Relaxed point defects in MgGeO3 (R-3)

Each is one defect in a periodic cell, named by the atoms that it adds and removes. Nearby atoms may have rearranged, and its site needn't be the most stable one. Unless it was free, the lattice is the bulk crystal's, which may come from another functional.

Mg in place of one O atom (Ge16Mg17O47, charge -2), loosely relaxed in r2SCAN:
80
Lattice="-4.9427 -8.561 0 -9.8854 0 0 -4.9427 -2.8537 -9.1662" pbc="T T T"
Ge -9.856 -8.559 -9.003
Ge -14.827 -8.538 -8.994
Ge -7.443 -4.281 -8.959
O -8.918 -9.901 -8.125
O -13.805 -9.819 -8.098
O -11.478 -8.762 -8.102
O -16.476 -8.647 -8.139
O -9.14 -7.093 -8.098
O -14.15 -7.05 -8.128
O -6.549 -5.671 -8.117
O -6.782 -2.754 -8.117
O -9.082 -4.409 -8.039
O -14.297 -4.501 -7.941
O -11.602 -2.58 -7.898
O -11.214 -5.756 -7.841
Mg -12.369 -7.227 -7.201
Mg -7.407 -7.151 -7.178
Mg -5.033 -2.796 -7.21
Mg -9.78 -2.704 -7.148
Mg -12.518 -4.324 -6.984
Mg -12.316 -9.977 -6.558
Mg -17.303 -9.895 -6.522
Mg -14.937 -5.754 -6.524
Mg -9.777 -5.816 -6.513
O -15.5 -9.916 -5.774
O -13.131 -5.983 -5.781
O -13.435 -2.834 -5.798
O -8.196 -2.961 -5.736
O -10.584 -10.035 -5.646
O -13.149 -8.46 -5.639
O -8.272 -8.341 -5.647
O -15.833 -7.246 -5.645
O -10.828 -7.221 -5.608
O -8.043 -5.792 -5.626
O -5.751 -4.13 -5.631
Ge -14.818 -8.582 -4.79
Ge -9.887 -8.57 -4.744
Ge -7.366 -4.273 -4.749
Ge -12.108 -4.247 -4.571
Ge -12.375 -7.122 -4.446
Ge -7.394 -7.137 -4.368
Ge -9.86 -2.943 -4.423
Ge -4.871 -2.88 -4.447
O -14.008 -7.313 -3.56
O -9.23 -1.338 -3.553
O -4.24 -1.344 -3.553
O -11.367 -8.46 -3.524
O -6.447 -8.48 -3.502
O -9.029 -7.316 -3.481
O -6.668 -5.661 -3.508
O -8.761 -4.275 -3.463
O -3.942 -4.175 -3.501
O -6.504 -3.05 -3.52
O -11.684 -5.732 -3.397
O -11.546 -3.024 -3.24
Mg -7.41 -1.451 -2.829
Mg -9.851 -5.702 -2.596
Mg -4.883 -5.709 -2.645
Mg -2.489 -1.408 -2.58
Mg -14.826 -8.568 -1.999
Mg -9.894 -8.563 -1.974
Mg -7.381 -4.287 -1.97
Mg -12.381 -4.247 -1.855
O -12.969 -8.482 -1.264
O -8.418 -2.703 -1.286
O -5.823 -1.628 -1.243
O -8.106 -8.63 -1.062
O -5.77 -6.96 -1.091
O -13.325 -5.799 -1.065
O -8.36 -5.796 -1.075
O -10.553 -4.373 -1.059
O -10.677 -6.979 -1.022
O -5.616 -4.355 -1.017
O -3.346 -2.651 -1.007
O -10.884 -1.481 -1.024
Ge -7.403 -7.126 -0.201
Ge -9.918 -2.833 -0.154
Ge -7.436 -1.418 -0.185
Ge -12.323 -7.132 -0.129
Ge -4.972 -2.847 -0.089

Mg in place of one O atom (Ge16Mg17O47, charge -1, atomic moments summing to 0.8 μB), loosely relaxed in r2SCAN:
80
Lattice="-4.9427 -8.561 0 -9.8854 0 0 -4.9427 -2.8537 -9.1662" pbc="T T T"
Ge -9.855 -8.564 -9.001
Ge -14.821 -8.53 -8.988
Ge -7.438 -4.284 -8.96
O -8.911 -9.905 -8.115
O -13.808 -9.81 -8.085
O -11.475 -8.767 -8.095
O -16.457 -8.665 -8.112
O -9.135 -7.099 -8.108
O -14.142 -7.039 -8.116
O -6.54 -5.668 -8.113
O -9.078 -4.424 -8.05
O -6.801 -2.759 -8.09
O -11.212 -5.757 -7.855
O -14.279 -4.495 -7.94
O -11.608 -2.588 -7.896
Mg -12.356 -7.224 -7.204
Mg -7.4 -7.156 -7.191
Mg -5.032 -2.801 -7.218
Mg -9.786 -2.723 -7.209
Mg -12.484 -4.318 -7.046
Mg -12.336 -9.99 -6.543
Mg -17.296 -9.909 -6.514
Mg -9.772 -5.849 -6.54
Mg -14.926 -5.745 -6.519
O -13.388 -2.898 -5.761
O -15.497 -10.014 -5.675
O -15.825 -7.261 -5.652
O -13.079 -5.894 -5.743
O -8.324 -2.966 -5.691
O -10.575 -10.056 -5.646
O -13.167 -8.434 -5.645
O -8.265 -8.352 -5.645
O -10.834 -7.234 -5.613
O -8.047 -5.799 -5.633
O -5.781 -4.117 -5.64
Ge -14.82 -8.565 -4.774
Ge -7.393 -4.283 -4.753
Ge -9.882 -8.575 -4.746
Ge -12.122 -4.244 -4.598
Ge -12.363 -7.121 -4.434
Ge -7.4 -7.14 -4.371
Ge -9.882 -2.873 -4.374
Ge -4.886 -2.882 -4.445
O -14.003 -7.297 -3.562
O -4.24 -1.355 -3.559
O -11.364 -8.456 -3.527
O -6.439 -8.473 -3.5
O -9.031 -7.32 -3.485
O -6.697 -5.648 -3.509
O -8.839 -4.249 -3.505
O -3.909 -4.176 -3.527
O -6.53 -3.059 -3.53
O -9.217 -1.329 -3.539
O -11.682 -5.701 -3.422
O -11.508 -2.996 -3.285
Mg -7.393 -1.444 -2.83
Mg -9.86 -5.713 -2.589
Mg -4.891 -5.697 -2.637
Mg -2.494 -1.395 -2.569
Mg -14.825 -8.556 -1.978
Mg -9.889 -8.558 -1.966
Mg -7.395 -4.288 -1.971
Mg -12.366 -4.249 -1.852
O -12.961 -8.48 -1.271
O -8.426 -2.705 -1.3
O -5.814 -1.636 -1.262
O -8.103 -8.626 -1.053
O -5.77 -6.961 -1.082
O -13.319 -5.8 -1.061
O -8.364 -5.794 -1.074
O -10.55 -4.368 -1.052
O -10.678 -6.973 -1.021
O -5.614 -4.362 -1.031
O -3.334 -2.652 -1.022
O -10.879 -1.477 -1.022
Ge -7.403 -7.122 -0.189
Ge -7.433 -1.425 -0.219
Ge -12.319 -7.132 -0.126
Ge -4.965 -2.857 -0.107
Ge -9.916 -2.827 -0.146
